Relaxed structures from a DFT study of these cases, among others:
- a bilayer of GaSe-type In2SSe (S-In-In-Se from the bottom) on InSe in AbbA BccB stacking; sites lettered from the bottom, anions in capitals, strained to a common lattice
- a bilayer of GaSe-type In2SSe (S-In-In-Se from the bottom) on InSe in AbbA CaaC stacking; sites lettered from the bottom, anions in capitals, strained to a common lattice
- a bilayer of GaSe-type In2SSe (S-In-In-Se from the bottom) on InSe midway between AbbA BccB and AbbA CaaC stacking; sites lettered from the bottom, anions in capitals, strained to a common lattice
- a bilayer of GaSe-type In2SSe (S-In-In-Se from the bottom) on InSe in AbbA AbbA stacking; sites lettered from the bottom, anions in capitals, strained to a common lattice
- a bilayer of GaSe-type In2SSe (S-In-In-Se from the bottom) on InSe sliding from AbbA BccB to AbbA CaaC stacking; sites lettered from the bottom, anions in capitals, strained to a common lattice
- a bilayer of GaSe-type In2SSe (S-In-In-Se from the bottom) on InSe with its upper layer shifted 1/6 of the cell's long diagonal from AbbA AbbA stacking; sites lettered from the bottom, anions in capitals, strained to a common lattice
- a bilayer of GaSe-type In2SSe (S-In-In-Se from the bottom) on InSe with its upper layer shifted 5/12 of the cell's long diagonal from AbbA AbbA stacking; sites lettered from the bottom, anions in capitals, strained to a common lattice
- a bilayer of GaSe-type In2SSe (S-In-In-Se from the bottom) on InSe with its upper layer shifted 7/12 of the cell's long diagonal from AbbA AbbA stacking; sites lettered from the bottom, anions in capitals, strained to a common lattice

They can include metastable forms, forms that only their symmetry keeps from distorting, and reference structures, such as a clean host or a free molecule. Many lattices were held, and may come from another functional.

A free-standing sheet (2 In, 1 S and 1 Se atoms), relaxed in r2SCAN+rVV10 with the lattice free:
4
Lattice="3.4033 -1.9649 0 3.4033 1.9649 0 0 0 20" pbc="T T F"
S 0 0 7.374
In 2.269 0 8.515
In 2.269 0 11.305
Se 0 0 12.626

A free-standing sheet (2 In, 1 S and 1 Se atoms), relaxed in r2SCAN+rVV10:
4
Lattice="3.3794 -1.9649 0 3.3794 1.9649 0 0 0 20" pbc="T T F"
S 6.756 0 7.367
In 2.255 0 8.515
In 2.257 0 11.304
Se 6.756 0 12.633

A free-standing sheet (2 In, 1 S and 1 Se atoms), relaxed in r2SCAN+rVV10:
4
Lattice="3.435 -1.9832 0 3.435 1.9832 0 0 0 20" pbc="T T F"
S 0 0 7.394
In 2.29 0 8.514
In 2.29 0 11.305
Se 0 0 12.606

A free-standing sheet (4 In, 1 S and 3 Se atoms), relaxed in r2SCAN+rVV10:
8
Lattice="3.435 -1.9832 0 3.435 1.9832 0 0 0 28" pbc="T T F"
Se 0 0 6.782
In 2.29 0 8.084
In 2.29 0 10.87
Se 0 0 12.173
S 0 0 16.005
In 2.29 0 17.125
In 2.29 0 19.916
Se 0 0 21.217

A free-standing sheet (4 In, 1 S and 3 Se atoms), relaxed in r2SCAN+rVV10 with the layers' lateral shift held:
8
Lattice="3.435 -1.9832 0 3.435 1.9832 0 0 0 28" pbc="T T F"
Se 0.025 0 6.949
In 2.315 0 8.251
In 2.267 0 11.037
Se 6.843 0 12.339
S 1.171 0 15.839
In 3.455 0 16.958
In 3.412 0 19.749
Se 1.122 0 21.05

A free-standing sheet (4 In, 1 S and 3 Se atoms), relaxed in r2SCAN+rVV10:
8
Lattice="3.435 -1.9832 0 3.435 1.9832 0 0 0 28" pbc="T T F"
Se 0 0 7.176
In 2.29 0 8.477
In 2.29 0 11.263
Se 0 0 12.563
S 2.29 0 15.614
In 4.58 0 16.732
In 4.58 0 19.523
Se 2.29 0 20.824

A free-standing sheet (4 In, 1 S and 3 Se atoms), relaxed in r2SCAN+rVV10 with the layers' lateral shift held:
8
Lattice="3.435 -1.9832 0 3.435 1.9832 0 0 0 28" pbc="T T F"
Se 6.855 0 7.136
In 2.274 0 8.437
In 2.305 0 11.223
Se 0.015 0 12.523
S 2.85 0 15.654
In 5.145 0 16.771
In 5.162 0 19.563
Se 2.872 0 20.864

A free-standing sheet (4 In, 1 S and 3 Se atoms), relaxed in r2SCAN+rVV10 with the layers' lateral shift held:
8
Lattice="3.435 -1.9832 0 3.435 1.9832 0 0 0 28" pbc="T T F"
Se 6.866 0 7.101
In 2.286 0 8.402
In 2.296 0 11.188
Se 0.002 0 12.489
S 3.438 0 15.688
In 5.731 0 16.806
In 5.72 0 19.598
Se 3.431 0 20.899

A free-standing sheet (4 In, 1 S and 3 Se atoms), relaxed in r2SCAN+rVV10 with the layers' lateral shift held:
8
Lattice="3.435 -1.9832 0 3.435 1.9832 0 0 0 28" pbc="T T F"
Se 0.009 0 7.133
In 2.299 0 8.434
In 2.283 0 11.22
Se 6.858 0 12.52
S 4.022 0 15.657
In 6.312 0 16.774
In 6.282 0 19.566
Se 3.993 0 20.866

A free-standing sheet (4 In, 1 S and 3 Se atoms), relaxed in r2SCAN+rVV10:
8
Lattice="3.435 -1.9832 0 3.435 1.9832 0 0 0 28" pbc="T T F"
Se 0 0 7.17
In 2.29 0 8.472
In 2.29 0 11.258
Se 0 0 12.556
S 4.58 0 15.62
In 0 0 16.737
In 0 0 19.528
Se 4.58 0 20.829

A free-standing sheet (4 In, 1 S and 3 Se atoms), relaxed in r2SCAN+rVV10 with the layers' lateral shift held:
8
Lattice="3.435 -1.9832 0 3.435 1.9832 0 0 0 28" pbc="T T F"
Se 6.847 0 6.949
In 2.268 0 8.25
In 2.309 0 11.036
Se 0.026 0 12.338
S 5.698 0 15.84
In 1.122 0 16.958
In 1.17 0 19.75
Se 5.75 0 21.051

A free-standing sheet (2 In, 1 S and 1 Se atoms), relaxed in rev-vdW-DF2 with the lattice free:
4
Lattice="3.4269 -1.9785 0 3.4269 1.9785 0 0 0 20" pbc="T T F"
S 0 0 7.352
In 2.285 0 8.507
In 2.285 0 11.31
Se 0 0 12.651

A free-standing sheet (2 In, 1 S and 1 Se atoms), relaxed in rev-vdW-DF2:
4
Lattice="3.4029 -1.9785 0 3.4029 1.9785 0 0 0 20" pbc="T T F"
S 6.802 0 7.343
In 2.27 0 8.506
In 2.273 0 11.309
Se 6.804 0 12.657

A free-standing sheet (2 In, 1 S and 1 Se atoms), relaxed in rev-vdW-DF2:
4
Lattice="3.4594 -1.9973 0 3.4594 1.9973 0 0 0 20" pbc="T T F"
S 0 0 7.371
In 2.306 0 8.504
In 2.306 0 11.31
Se 0 0 12.63

A free-standing sheet (4 In, 1 S and 3 Se atoms), relaxed in rev-vdW-DF2:
8
Lattice="3.4594 -1.9973 0 3.4594 1.9973 0 0 0 28" pbc="T T F"
Se 0 0 6.776
In 2.306 0 8.097
In 2.306 0 10.898
Se 0 0 12.223
S 0 0 15.961
In 2.306 0 17.097
In 2.306 0 19.903
Se 0 0 21.223

A free-standing sheet (4 In, 1 S and 3 Se atoms), relaxed in rev-vdW-DF2 with the layers' lateral shift held:
8
Lattice="3.4594 -1.9973 0 3.4594 1.9973 0 0 0 28" pbc="T T F"
Se 0.029 0 6.944
In 2.336 0 8.265
In 2.28 0 11.066
Se 6.887 0 12.389
S 1.183 0 15.793
In 3.482 0 16.929
In 3.433 0 19.735
Se 1.127 0 21.056

A free-standing sheet (4 In, 1 S and 3 Se atoms), relaxed in rev-vdW-DF2:
8
Lattice="3.4594 -1.9973 0 3.4594 1.9973 0 0 0 28" pbc="T T F"
Se 0 0 7.17
In 2.306 0 8.491
In 2.306 0 11.292
Se 0 0 12.613
S 2.306 0 15.568
In 4.613 0 16.703
In 4.613 0 19.51
Se 2.306 0 20.831

A free-standing sheet (4 In, 1 S and 3 Se atoms), relaxed in rev-vdW-DF2 with the layers' lateral shift held:
8
Lattice="3.4594 -1.9973 0 3.4594 1.9973 0 0 0 28" pbc="T T F"
Se 6.901 0 7.134
In 2.288 0 8.455
In 2.324 0 11.255
Se 0.018 0 12.577
S 2.869 0 15.604
In 5.181 0 16.739
In 5.2 0 19.546
Se 2.894 0 20.866

A free-standing sheet (4 In, 1 S and 3 Se atoms), relaxed in rev-vdW-DF2 with the layers' lateral shift held:
8
Lattice="3.4594 -1.9973 0 3.4594 1.9973 0 0 0 28" pbc="T T F"
Se 6.913 0 7.095
In 2.301 0 8.416
In 2.314 0 11.217
Se 0.003 0 12.539
S 3.462 0 15.642
In 5.773 0 16.778
In 5.761 0 19.585
Se 3.455 0 20.905

A free-standing sheet (4 In, 1 S and 3 Se atoms), relaxed in rev-vdW-DF2 with the layers' lateral shift held:
8
Lattice="3.4594 -1.9973 0 3.4594 1.9973 0 0 0 28" pbc="T T F"
Se 0.01 0 7.129
In 2.316 0 8.45
In 2.3 0 11.25
Se 6.906 0 12.57
S 4.053 0 15.61
In 6.359 0 16.745
In 6.325 0 19.551
Se 4.019 0 20.871

A free-standing sheet (4 In, 1 S and 3 Se atoms), relaxed in rev-vdW-DF2:
8
Lattice="3.4594 -1.9973 0 3.4594 1.9973 0 0 0 28" pbc="T T F"
Se 0 0 7.165
In 2.306 0 8.486
In 2.306 0 11.287
Se 0 0 12.605
S 4.613 0 15.574
In 0 0 16.709
In 0 0 19.516
Se 4.613 0 20.836

A free-standing sheet (4 In, 1 S and 3 Se atoms), relaxed in rev-vdW-DF2 with the layers' lateral shift held:
8
Lattice="3.4594 -1.9973 0 3.4594 1.9973 0 0 0 28" pbc="T T F"
Se 6.893 0 6.944
In 2.281 0 8.265
In 2.328 0 11.065
Se 0.03 0 12.389
S 5.734 0 15.794
In 1.126 0 16.929
In 1.183 0 19.735
Se 5.795 0 21.056

A free-standing sheet (2 In, 1 S and 1 Se atoms), relaxed in optB86b-vdW with the lattice free:
4
Lattice="3.4162 -1.9723 0 3.4162 1.9723 0 0 0 20" pbc="T T F"
S 0 0 7.349
In 2.277 0 8.51
In 2.277 0 11.307
Se 0 0 12.653

A free-standing sheet (2 In, 1 S and 1 Se atoms), relaxed in optB86b-vdW:
4
Lattice="3.3923 -1.9723 0 3.3923 1.9723 0 0 0 20" pbc="T T F"
S 6.781 0 7.34
In 2.263 0 8.509
In 2.265 0 11.306
Se 6.782 0 12.66

A free-standing sheet (2 In, 1 S and 1 Se atoms), relaxed in optB86b-vdW:
4
Lattice="3.4486 -1.991 0 3.4486 1.991 0 0 0 20" pbc="T T F"
S 0 0 7.368
In 2.299 0 8.507
In 2.299 0 11.307
Se 0 0 12.633

A free-standing sheet (4 In, 1 S and 3 Se atoms), relaxed in optB86b-vdW:
8
Lattice="3.4486 -1.991 0 3.4486 1.991 0 0 0 28" pbc="T T F"
Se 0 0 6.778
In 2.299 0 8.104
In 2.299 0 10.899
Se 0 0 12.229
S 0 0 15.954
In 2.299 0 17.096
In 2.299 0 19.896
Se 0 0 21.222

A free-standing sheet (4 In, 1 S and 3 Se atoms), relaxed in optB86b-vdW with the layers' lateral shift held:
8
Lattice="3.4486 -1.991 0 3.4486 1.991 0 0 0 28" pbc="T T F"
Se 0.032 0 6.944
In 2.331 0 8.27
In 2.27 0 11.065
Se 6.863 0 12.394
S 1.181 0 15.788
In 3.474 0 16.93
In 3.42 0 19.73
Se 1.121 0 21.056

A free-standing sheet (4 In, 1 S and 3 Se atoms), relaxed in optB86b-vdW:
8
Lattice="3.4486 -1.991 0 3.4486 1.991 0 0 0 28" pbc="T T F"
Se 0 0 7.165
In 2.299 0 8.492
In 2.299 0 11.287
Se 0 0 12.613
S 2.299 0 15.567
In 4.598 0 16.708
In 4.598 0 19.509
Se 2.299 0 20.835

A free-standing sheet (4 In, 1 S and 3 Se atoms), relaxed in optB86b-vdW with the layers' lateral shift held:
8
Lattice="3.4486 -1.991 0 3.4486 1.991 0 0 0 28" pbc="T T F"
Se 6.879 0 7.126
In 2.28 0 8.452
In 2.318 0 11.247
Se 0.018 0 12.574
S 2.86 0 15.607
In 5.164 0 16.748
In 5.184 0 19.549
Se 2.885 0 20.874

A free-standing sheet (4 In, 1 S and 3 Se atoms), relaxed in optB86b-vdW with the layers' lateral shift held:
8
Lattice="3.4486 -1.991 0 3.4486 1.991 0 0 0 28" pbc="T T F"
Se 6.892 0 7.091
In 2.293 0 8.417
In 2.307 0 11.212
Se 0.003 0 12.539
S 3.452 0 15.642
In 5.754 0 16.783
In 5.742 0 19.583
Se 3.444 0 20.909

A free-standing sheet (4 In, 1 S and 3 Se atoms), relaxed in optB86b-vdW with the layers' lateral shift held:
8
Lattice="3.4486 -1.991 0 3.4486 1.991 0 0 0 28" pbc="T T F"
Se 0.01 0 7.122
In 2.309 0 8.448
In 2.292 0 11.243
Se 6.884 0 12.569
S 4.041 0 15.612
In 6.34 0 16.752
In 6.305 0 19.553
Se 4.006 0 20.878

A free-standing sheet (4 In, 1 S and 3 Se atoms), relaxed in optB86b-vdW:
8
Lattice="3.4486 -1.991 0 3.4486 1.991 0 0 0 28" pbc="T T F"
Se 0 0 7.16
In 2.299 0 8.487
In 2.299 0 11.281
Se 0 0 12.605
S 4.598 0 15.574
In 0 0 16.714
In 0 0 19.515
Se 4.598 0 20.841

A free-standing sheet (4 In, 1 S and 3 Se atoms), relaxed in optB86b-vdW with the layers' lateral shift held:
8
Lattice="3.4486 -1.991 0 3.4486 1.991 0 0 0 28" pbc="T T F"
Se 6.869 0 6.943
In 2.271 0 8.27
In 2.323 0 11.065
Se 0.032 0 12.393
S 5.714 0 15.789
In 1.12 0 16.93
In 1.181 0 19.73
Se 5.779 0 21.056

A free-standing sheet (2 In, 1 S and 1 Se atoms), relaxed in LDA with the lattice free:
4
Lattice="3.3578 -1.9386 0 3.3578 1.9386 0 0 0 20" pbc="T T F"
S 0 0 7.394
In 2.239 0 8.539
In 2.239 0 11.282
Se 0 0 12.605

A free-standing sheet (2 In, 1 S and 1 Se atoms), relaxed in LDA:
4
Lattice="3.3343 -1.9386 0 3.3343 1.9386 0 0 0 20" pbc="T T F"
S 6.665 0 7.387
In 2.225 0 8.54
In 2.227 0 11.282
Se 6.666 0 12.613

A free-standing sheet (2 In, 1 S and 1 Se atoms), relaxed in LDA:
4
Lattice="3.3887 -1.9565 0 3.3887 1.9565 0 0 0 20" pbc="T T F"
S 0 0 7.415
In 2.259 0 8.538
In 2.259 0 11.283
Se 0 0 12.586

A free-standing sheet (4 In, 1 S and 3 Se atoms), relaxed in LDA:
8
Lattice="3.3887 -1.9565 0 3.3887 1.9565 0 0 0 28" pbc="T T F"
Se 0 0 6.9
In 2.259 0 8.204
In 2.259 0 10.943
Se 0 0 12.251
S 0 0 15.924
In 2.259 0 17.051
In 2.259 0 19.797
Se 0 0 21.099

A free-standing sheet (4 In, 1 S and 3 Se atoms), relaxed in LDA with the layers' lateral shift held:
8
Lattice="3.3887 -1.9565 0 3.3887 1.9565 0 0 0 28" pbc="T T F"
Se 0.019 0 7.064
In 2.279 0 8.367
In 2.242 0 11.107
Se 6.756 0 12.415
S 1.149 0 15.761
In 3.403 0 16.887
In 3.372 0 19.633
Se 1.113 0 20.936

A free-standing sheet (4 In, 1 S and 3 Se atoms), relaxed in LDA:
8
Lattice="3.3887 -1.9565 0 3.3887 1.9565 0 0 0 28" pbc="T T F"
Se 0 0 7.335
In 2.259 0 8.639
In 2.259 0 11.379
Se 0 0 12.684
S 2.259 0 15.489
In 4.518 0 16.616
In 4.518 0 19.362
Se 2.259 0 20.665

A free-standing sheet (4 In, 1 S and 3 Se atoms), relaxed in LDA with the layers' lateral shift held:
8
Lattice="3.3887 -1.9565 0 3.3887 1.9565 0 0 0 28" pbc="T T F"
Se 6.761 0 7.285
In 2.242 0 8.588
In 2.276 0 11.328
Se 0.016 0 12.634
S 2.813 0 15.539
In 5.078 0 16.667
In 5.091 0 19.413
Se 2.832 0 20.716

A free-standing sheet (4 In, 1 S and 3 Se atoms), relaxed in LDA with the layers' lateral shift held:
8
Lattice="3.3887 -1.9565 0 3.3887 1.9565 0 0 0 28" pbc="T T F"
Se 6.772 0 7.245
In 2.253 0 8.549
In 2.267 0 11.289
Se 0.004 0 12.596
S 3.393 0 15.578
In 5.655 0 16.706
In 5.642 0 19.452
Se 3.383 0 20.755

A free-standing sheet (4 In, 1 S and 3 Se atoms), relaxed in LDA with the layers' lateral shift held:
8
Lattice="3.3887 -1.9565 0 3.3887 1.9565 0 0 0 28" pbc="T T F"
Se 0.008 0 7.281
In 2.267 0 8.584
In 2.254 0 11.324
Se 6.766 0 12.629
S 3.97 0 15.544
In 6.229 0 16.671
In 6.196 0 19.417
Se 3.937 0 20.72

A free-standing sheet (4 In, 1 S and 3 Se atoms), relaxed in LDA:
8
Lattice="3.3887 -1.9565 0 3.3887 1.9565 0 0 0 28" pbc="T T F"
Se 0 0 7.327
In 2.259 0 8.63
In 2.259 0 11.37
Se 0 0 12.674
S 4.518 0 15.499
In 0 0 16.625
In 0 0 19.371
Se 4.518 0 20.674

A free-standing sheet (4 In, 1 S and 3 Se atoms), relaxed in LDA with the layers' lateral shift held:
8
Lattice="3.3887 -1.9565 0 3.3887 1.9565 0 0 0 28" pbc="T T F"
Se 6.761 0 7.066
In 2.243 0 8.369
In 2.273 0 11.109
Se 0.019 0 12.416
S 5.626 0 15.759
In 1.111 0 16.885
In 1.15 0 19.631
Se 5.668 0 20.934

A free-standing sheet (4 In, 1 S and 3 Se atoms), relaxed in r2SCAN+rVV10 with the layers' lateral shift held:
8
Lattice="3.435 -1.9832 0 3.435 1.9832 0 0 0 28" pbc="T T F"
Se 3.433 1.958 7.038
In 2.287 -0.026 8.339
In 2.294 0.023 11.125
Se 3.436 -1.955 12.426
S 3.437 0.469 15.752
In 5.729 0.474 16.87
In 5.722 0.521 19.661
Se 3.432 0.52 20.962
